Relaxed structures: amorphous Hf43La31Al26 oxynitride with 31% N

A learned potential made each cell by melting and quenching, and DFT then relaxed it at 0 K.

A cell of the glass, with its volume free (Al10Hf17La12N18O40), relaxed in r2SCAN+rVV10:
97
Lattice="11.1185 0 0 0 11.1185 0 0 0 11.1185" pbc="T T T"
Hf 4.842 1.251 0.062
N 7.43 1.081 0.161
Al 1.816 8.46 0.257
N 2.261 10.215 0.291
N 8.735 4.049 0.397
Al 2.055 5.986 0.418
O 0.046 8.359 0.432
O 6.579 9.096 0.448
Hf 1.397 0.953 0.472
O 6.587 6.552 0.76
Al 7.831 7.84 0.752
O 0.507 5.329 0.983
Hf 4.917 7.885 1.19
La 5.417 4.498 1.435
O 10.515 0.431 1.46
N 2.638 7.407 1.645
Al 6.994 1.341 1.975
N 5.142 1.136 2.082
Al 8.767 4.008 2.248
O 8.644 8.35 2.197
La 10.674 7.124 2.323
O 1.695 1.004 2.481
O 4.589 9.358 2.529
N 7.168 3.148 2.697
O 5.045 6.54 2.723
O 3.41 4.423 2.776
La 2.208 9.756 2.861
O 10.126 3.154 3.023
O 8.976 5.606 2.989
N 7.696 0.286 3.399
Hf 3.157 6.194 3.536
La 3.399 2.204 3.558
La 10.684 1.147 3.676
O 10.817 9.308 3.799
Hf 8.636 9.601 3.8
Hf 5.608 10.464 3.888
O 1.136 6.37 3.982
O 3.495 11.052 4.202
La 7.026 6.316 4.419
N 6.903 8.798 4.378
Hf 7.1 2.376 4.595
La 11.068 4.484 4.833
O 1.138 2.346 4.99
O 5.585 1.18 5.074
N 4.132 6.395 5.375
O 2.425 8.931 5.443
O 3.292 3.619 5.52
O 8.763 2.377 5.678
N 6.473 4.024 5.744
O 9.078 5.561 5.746
Al 3.371 10.42 5.804
O 8.98 9.395 5.91
La 0.213 7.968 5.97
N 5.012 9.602 6.002
Al 3.894 8.009 6.196
Hf 4.627 4.714 6.513
Hf 6.93 8.955 6.569
O 0.822 5.913 6.663
O 6.767 6.967 6.695
Hf 2.217 2.317 6.778
Hf 8.412 4.079 6.818
N 3.09 0.492 7.096
O 10.406 3.707 7.313
O 0.489 1.122 7.408
La 5.397 1.015 7.457
O 7.315 10.814 7.747
La 9.697 10.759 7.731
O 4.204 2.981 7.759
O 3.343 8.2 7.853
Al 0.454 4.95 8.032
N 11.11 8.84 8.174
N 1.678 3.564 8.435
O 4.257 5.555 8.435
O 7.495 4.282 8.587
O 6.734 8.587 8.662
La 2.039 10.16 8.797
Hf 11.109 2.394 8.873
Al 3.423 7.02 9.139
O 9.074 1.934 9.182
La 6.668 6.462 9.296
N 10.617 5.445 9.466
Hf 3.519 3.619 9.617
O 5.167 11.072 9.647
Hf 10.716 7.49 9.73
O 0.217 0.472 9.859
Hf 6.94 10.133 9.86
N 1.826 7.174 10.046
O 8.959 10.231 9.97
Hf 7.609 3.031 10.217
O 4.596 7.522 10.355
N 5.516 3.131 10.492
O 8.755 7.421 10.464
N 2.971 1.94 10.712
O -0.001 2.715 10.925
Hf 9.48 0.726 10.966
Al 10.503 4.444 11.019
O 3.374 4.953 11.102

A cell of the glass, with its volume free (Al10Hf17La12N18O40), relaxed in r2SCAN+rVV10:
97
Lattice="11.1188 0 0 0 11.1188 0 0 0 11.1188" pbc="T T T"
La 2.167 1.933 0.022
La 6.86 9.926 0.094
Al 0.101 4.795 0.325
Hf 10.218 8.373 0.382
Al 8.644 5.283 0.469
La 6.284 2.412 0.664
N 5.576 7.787 0.862
N 10.836 10.361 0.886
O 8.118 0.736 1.033
N 1.599 5.595 1.029
Al 6.287 6.118 1.005
N 2.528 8.37 1.211
N 2.534 0.033 1.447
O 9.914 4.351 1.397
O 8.603 9.025 1.458
O 5.558 4.689 1.759
O 4.256 2.12 1.932
O 7.806 5.92 1.949
Hf 1.197 9.918 2.24
Hf 9.381 10.964 2.234
O 10.985 7.917 2.257
Hf 4.358 8.472 2.302
O 5.278 10.397 2.32
Al 3.97 0.47 2.5
O 10.11 1.793 2.641
O 7.641 3.029 2.606
Hf 1.614 6.935 2.605
Al 9.35 3.349 2.659
La 3.375 4.222 2.655
O 3.71 6.66 3.08
La 8.447 7.791 3.48
Hf 6.72 4.541 3.568
O 0.103 10.902 3.681
Al 0.183 1.562 3.917
O 1.957 8.817 3.928
O 8.434 10.246 3.918
N 1.405 2.93 3.98
O 9.789 4.327 4.049
O 3.583 0.304 4.262
O 1.385 5.763 4.265
O 4.772 8.797 4.449
N 4.929 4.165 4.509
Al 0.366 4.361 4.659
N 7.132 6.232 4.682
O 9.872 7.088 5.095
Hf 3.038 9.756 5.342
La 6.348 10.626 5.272
La 4.722 6.565 5.368
O 10.567 1.553 5.519
N 7.632 3.639 5.566
La 2.743 2.153 5.742
Hf 8.839 5.48 5.737
La 9.924 10.307 5.879
O 5.189 1.508 6.326
Hf 5.723 3.383 6.296
Hf 9.037 2.433 6.43
N 10.843 4.66 6.416
O 7.727 9.066 6.39
O 8.124 0.708 6.531
O 2.836 7.987 6.481
O 1.808 10.998 6.477
La 0.68 6.911 6.606
O 3.702 4.037 6.957
O 4.517 9.94 6.962
N 10.293 8.54 7.469
O 1.362 2.337 7.749
O 8.338 6.141 7.656
O 5.129 7.025 7.682
Al 3.997 8.429 7.762
Hf 8.271 8.165 8.038
Al 1.293 0.573 8.066
N 9.32 3.202 8.317
N 6.055 3.859 8.313
Hf 0.268 3.886 8.38
O 10.778 0.023 8.484
La 5.007 0.654 8.706
O 1.316 5.679 8.85
Hf 4.162 4.208 8.912
Hf 7.776 4.573 8.963
Al 10.761 9.42 8.965
O 6.617 8.762 9.142
N 2.369 0.256 9.463
N 3.517 8.278 9.499
O 6.968 1.01 9.841
Hf 5.421 7.172 9.781
O 9.181 9.119 9.823
O 4.144 2.582 10.024
La 9.357 1.546 10.114
O 0.724 8.528 10.083
N 4.001 5.687 10.24
N 0.301 3.288 10.376
N 7.135 5.991 10.427
Hf 2.265 6.738 10.391
Hf 2.899 9.858 10.695
O 4.72 10.621 10.687
O 8.138 3.646 10.795
O 10.062 6.241 10.945

A cell of the glass, with its volume free (Al10Hf17La12N18O40), relaxed in r2SCAN+rVV10:
97
Lattice="10.9742 0 0 0 10.9742 0 0 0 10.9742" pbc="T T T"
La 4.435 5.561 0.027
La 1.443 0.281 0.118
N 2.433 3.914 0.441
O 0.272 7.205 0.408
O 3.172 9.083 0.371
O 6.148 0.936 0.565
O 9.958 4.659 0.551
O 3.48 1.289 0.714
Hf 9.57 2.68 0.731
O 6.116 7.222 0.704
N 10.45 9.776 0.82
Hf 1.161 5.483 0.937
O 5.161 3.418 1.274
La 6.133 9.565 1.3
Al 3.498 2.855 1.519
O 2.808 6.58 1.592
O 7.875 3.033 1.718
Al 10.438 8.099 1.67
Al 6.353 2.166 1.792
O 10.897 1.776 1.871
La 7.345 5.478 2.03
Hf 2.635 8.711 2.3
N 9.087 7.179 2.522
O 1.863 10.646 2.54
N 0.853 4.861 2.783
O 7.995 10.122 2.795
O 0.744 8.28 2.96
Hf 1.031 2.945 3.119
O 4.323 9.757 3.06
La 10.513 10.708 3.181
O 6.073 1.281 3.318
N 3.048 2.826 3.311
O 6.302 7.905 3.263
O 5.689 5.197 3.694
Hf 8.166 8.268 3.94
Al 7.3 0.234 4.037
La 3.287 5.321 3.992
O 3.215 7.74 4.1
La 3.796 0.797 4.272
O 8.272 4.272 4.271
La 10.271 5.727 4.288
Hf 5.021 8.561 4.653
N 8.775 0.92 4.794
N 0.056 2.972 4.822
O 9.902 9.084 4.836
O 6.631 9.918 5.128
O 1.379 6.105 5.329
N 8.052 6.718 5.315
Hf 9.044 2.766 5.426
Hf 6.638 5.143 5.447
La 1.584 8.456 5.705
O 5.382 7.104 5.986
N 1.632 0.474 6.14
O 4.59 4.684 6.162
O 3.924 9.617 6.184
Al 0.843 2.155 6.301
O 7.228 3.263 6.433
N 4.725 1.411 6.664
La 9.44 10.359 6.662
O 10.016 5.098 6.767
O 10.173 1.875 7.071
Al 6.404 1.93 7.238
N 1.773 3.555 7.154
Hf 8.783 6.742 7.203
O 10.713 7.669 7.185
Hf 0.984 5.46 7.268
Hf 3.816 3.28 7.447
O 2.468 7.02 7.48
Hf 3.093 0.192 7.589
Hf 4.345 6.397 7.647
La 6.124 9.725 7.617
O 6.976 5.607 7.743
O 8.079 8.561 7.688
O 7.641 0.775 7.779
O 5.946 2.804 8.801
N 3.826 4.796 8.843
O 2.209 9.602 8.84
Hf 9.474 1.648 8.941
N 2.99 1.825 8.936
Al 7.039 4.259 8.961
N 5.011 7.725 9.107
O 10.032 10.575 9.074
O 8.724 3.642 9.261
N 4.683 10.606 9.26
N 0.659 5.291 9.359
O 9.009 6.539 9.37
La 0.222 8.236 9.392
Hf 1.708 3.427 9.537
Al 3.766 9.066 9.679
Al 9.849 5.032 9.786
Hf 7.051 7.361 9.906
Hf 4.8 1.403 10.108
N 0.076 2.278 10.054
O 6.779 5.185 10.424
N 7.666 9.161 10.47
Al 9.065 10.287 10.68
O 8.703 1.085 10.785

A cell of the glass, with its volume free (Al11Hf16La13N18O41), relaxed in r2SCAN+rVV10:
99
Lattice="11.0868 0 0 0 11.0868 0 0 0 11.0868" pbc="T T T"
La 5.017 4.539 0.012
O 7.383 3.646 0.126
O 3.387 6.485 0.322
N 5.595 8.485 0.335
Hf 10.986 2.511 0.4
Hf 10.059 10.674 0.639
N 0.754 0.659 0.733
Hf 8.744 4.918 0.928
Al 3.835 8.118 0.882
N 9.175 1.527 1.01
O 4.874 2.476 0.952
Hf 1.518 5.248 1.092
O 8.098 6.854 1.14
Al 7.291 8.485 1.131
N 10.752 4.291 1.523
O 4.459 10.879 1.69
La 2.747 1.844 1.799
O 3.059 4.199 1.894
O 10.004 9.428 2.274
Al 5.646 2.83 2.454
O 7.056 9.707 2.531
O 5.833 4.551 2.599
O 3.548 8.402 2.628
Al 8.588 1.946 2.677
O 6.804 1.506 2.838
Al 5.877 11.058 2.806
O 8.556 3.713 2.91
O 1.341 6.04 2.969
Al 3.444 10.114 3.083
O 1.791 10.563 3.451
O 4.368 2.439 3.64
La 0.784 8.244 3.622
O 1.069 2.367 3.915
Hf 8.909 10.021 3.863
N 9.438 0.904 3.966
La 3.432 4.847 3.999
O 8.001 7.448 4.035
La 10.816 4.314 4.1
La 7.321 5.205 4.338
La 5.679 8.266 4.277
N 4.754 10.671 4.259
Hf 0.494 0.69 4.798
O 5.112 6.103 4.938
O 10.519 6.645 5.219
N 10.302 9.451 5.213
Hf 4.169 1.431 5.372
O 7.473 9.578 5.437
O 2.098 7.96 5.547
O 1.559 4.938 5.618
O 8.69 3.905 5.797
O 2.438 0.541 5.905
Hf 8.945 7.758 5.866
O 3.772 3.442 6.067
La 8.379 1.677 6.169
N 5.837 1.08 6.512
O 7.448 6.436 6.507
O 5.034 8.607 6.47
N 10.67 1.102 6.628
Hf 1.007 6.649 6.709
Al 2.422 4.144 6.983
Hf 6.295 10.128 7.029
La 2.953 9.621 7.083
La 4.922 6.165 7.298
O 10.644 5.589 7.742
O 9.349 8.079 7.828
O 8.035 10.825 7.775
La 10.454 10.109 7.893
N 1.41 3.141 8.035
N 2.501 5.779 7.986
La 8.299 4.946 8.118
O 1.246 8.271 8.128
Al 0.192 1.843 8.181
O 7.461 2.674 8.398
Hf 5.685 1.697 8.52
O 4.605 10.858 8.487
O 4.272 7.754 8.845
O 1.29 0.476 8.91
O 6.66 9.067 8.875
N 4.433 3.169 9.058
Hf 0.327 4.637 9.328
O 6.313 6.104 9.346
Hf 2.655 2.328 9.46
N 10.237 2.69 9.541
Hf 2.382 7.314 9.598
Al 7.722 10.342 9.6
Al 5.818 7.762 9.717
O 9.276 0.16 9.824
N 6.537 0.614 10.186
N 9.451 5.267 10.182
La 9.843 7.525 10.158
Hf 8.222 2.001 10.284
O 0.114 9.532 10.435
N 0.844 6.321 10.512
Al 1.628 10.625 10.546
Hf 4.714 10.528 10.623
O 3.176 0.741 10.662
N 2.907 9.21 10.734
N 1.727 3.48 10.841
O 8.32 9.34 11.053

A cell of the glass, with its volume free (Al10Hf17La12N18O40), relaxed in r2SCAN+rVV10:
97
Lattice="11.0498 0 0 0 11.0498 0 0 0 11.0498" pbc="T T T"
Al 0.807 1.843 0.104
N 4.351 1.195 0.257
O 10.143 1.81 0.69
N 10.532 9.445 0.749
N 1.573 3.46 0.794
N 7.428 3.562 0.818
O 7.88 7.813 0.939
Hf 7.765 5.587 1.002
Hf 6.318 0.401 1.176
O 9.849 5.475 1.268
N 4.289 7.264 1.431
Al 2.566 7.988 1.459
N 1.357 0.819 1.607
Hf 3.038 2.061 1.634
O 1.699 6.4 1.675
Al 9.012 8.997 1.681
Hf 5.936 8.58 1.887
O 7.727 10.167 1.906
Al 0.705 10.156 1.956
O 4.512 3.624 2.059
Hf 0.334 4.556 2.308
Hf 3.52 5.408 2.345
Al 10.807 1.451 2.4
N 4.915 10.283 2.473
O 6.566 5.564 2.561
O 1.853 9.027 2.746
N 6.668 1.42 2.875
Hf 6.404 3.411 2.91
O 10.572 10.931 3.232
N 10.613 2.964 3.318
O 9.082 8.312 3.252
O 3.138 1.656 3.53
O 2.012 4.536 3.498
O 6.229 8.252 3.827
Hf 4.891 0.723 3.991
O 10.4 5.599 4.027
O 3.908 6.19 4.09
La 8.234 10.816 4.306
Al 9.587 7.176 4.415
O 7.565 4.05 4.539
La 3.963 8.647 4.519
O 5.18 2.913 4.654
Hf 9.516 3.743 4.857
La 6.299 6.211 4.931
La 1.398 6.395 5.212
O 10.778 8.162 5.235
La 1.013 10.279 5.29
O 8.81 1.818 5.44
N 3.666 10.781 5.399
O 6.256 0.342 5.477
La 2.847 2.921 5.463
O 8.472 6.71 5.705
O 2.131 8.414 6.151
O 9.877 10.599 6.319
O 4.812 7.621 6.407
La 6.585 2.621 6.564
O 1.987 4.748 6.631
N 1.15 1.351 6.787
N 10.085 3.684 6.815
Hf 10.142 1.521 7.055
Hf 4.814 11.049 7.096
O 6.063 5.228 7.227
La 9.512 8.379 7.311
N 4.236 1.903 7.422
O 10.951 6.42 7.366
Al 5.484 6.836 7.79
O 6.63 0.361 7.951
O 7.01 7.714 8.033
Hf 0.56 4.672 8.071
La 8.344 5.346 8.128
Hf 2.349 1.429 8.408
La 2.298 7.934 8.404
O 3.536 10.443 8.645
O 7.419 3.292 8.894
O 0.182 8.993 8.871
N 9.457 1.126 8.972
O 2.003 3.304 9.096
Al 7.817 0.263 9.161
O 4.4 7.164 9.156
O 8.514 9.72 9.505
O 10.005 4.171 9.607
N 1.447 5.933 9.578
O 9.023 7.062 9.566
N 1.211 0.605 9.894
Hf 7.231 8.125 9.984
Hf 10.584 10.492 9.961
La 5.577 3.324 10.301
Hf 8.834 2.73 10.382
Al 2.201 4.519 10.425
N 6.5 6.077 10.481
O 7.301 1.144 10.605
Hf 3.885 10.315 10.635
Al 4.728 6.499 10.767
La 10.895 7.024 10.83
O 3.835 4.967 10.941
N 5.751 9.486 10.866
O 2.462 8.89 11.004

A cell of the glass, with its volume free (Al10Hf17La12N18O40), relaxed in r2SCAN+rVV10:
97
Lattice="11.02 0 0 0 11.02 0 0 0 11.02" pbc="T T T"
O 6.567 5.026 0.111
Hf 2.949 10.274 0.228
Hf 1.519 2.158 0.388
Hf 4.352 4.315 0.392
Al 9.285 2.461 0.522
Hf 6.359 7.146 0.53
O 0.835 8.578 0.633
Hf 2.686 7.217 0.656
O 9.338 9.219 0.729
O 7.332 0.521 1.101
Hf 5.272 0.996 1.143
O 2.481 3.869 1.078
O 0.738 0.214 1.3
N 10.9 2.947 1.288
N 9.938 6.224 1.51
N 4.563 6.443 1.463
N 3.167 0.949 1.607
Al 7.938 9.911 1.581
N 5.402 3.017 1.708
Al 6.886 4.107 1.666
Hf 0.616 5.063 1.701
O 3.237 8.948 1.828
O 8.311 3.106 1.865
N 6.608 8.644 1.886
O 1.773 6.569 2.414
Al 1.736 0.459 2.742
N 6.995 5.444 2.934
La 0.109 8.368 2.923
O 5.376 0.011 2.957
Hf 4.849 9.072 3.027
Al 10.918 2.721 3.136
Al 5.285 6.123 3.225
O 8.717 10.269 3.17
Hf 9.056 5.526 3.294
O 1.439 1.984 3.547
La 7.549 1.335 3.605
N 10.953 4.485 3.645
La 3.877 2.618 3.752
O 1.166 10.338 3.936
O 4.311 4.922 4.14
O 9.48 7.201 4.201
O 9.8 2.099 4.391
N 5.464 7.544 4.539
O 6.076 2.624 4.69
La 7.787 8.752 4.679
O 3.715 9.613 4.753
O 1.305 7.933 4.996
O 8.74 4.747 5.27
Al 2.031 9.516 5.274
O 6.678 10.759 5.434
La 2.645 6.101 5.492
La 6.467 4.585 5.551
O 3.754 1.286 5.685
Hf 10.439 3.805 5.734
La 10.506 0.251 5.854
O 9.637 9.275 5.925
Hf 4.845 10.717 6.074
O 0.608 5.276 6.323
Al 5.742 7.469 6.472
O 0.346 2.237 6.849
La 10.273 7.328 6.77
N 1.661 10.354 6.863
N 4.826 5.999 7.118
N 7.502 7.38 7.178
O 2.993 3.799 7.293
O 4.892 8.857 7.383
O 8.996 1.063 7.691
O 9.681 3.977 7.699
N 2.038 7.284 7.72
La 2.539 1.486 7.801
O 6.435 3.594 7.829
O 4.889 0.318 8.007
Hf 4.561 4.282 8.328
Hf 1.542 9.137 8.534
Hf 3.885 7.236 8.61
Hf 10.201 2.312 8.68
La 1.215 5.021 8.736
La 6.998 1.299 8.823
Al 7.394 8.262 8.814
O 7.059 9.982 8.927
La 8.027 5.127 8.981
O 10.152 6.178 9.043
Al 5.246 9.828 9.106
N 10.651 8.936 9.18
N 1.072 2.7 9.527
O 5.719 7.982 9.734
N 3.695 5.574 9.798
O 1.608 10.959 9.841
O 4.567 2.942 9.92
O 8.662 3.114 9.997
N 3.08 8.586 9.996
O 8.101 7.322 10.218
O 9.795 1.033 10.495
N 4.78 10.816 10.6
Hf 10.256 7.331 10.701
Hf 10.715 10.298 10.765
O 1.074 6.107 10.885
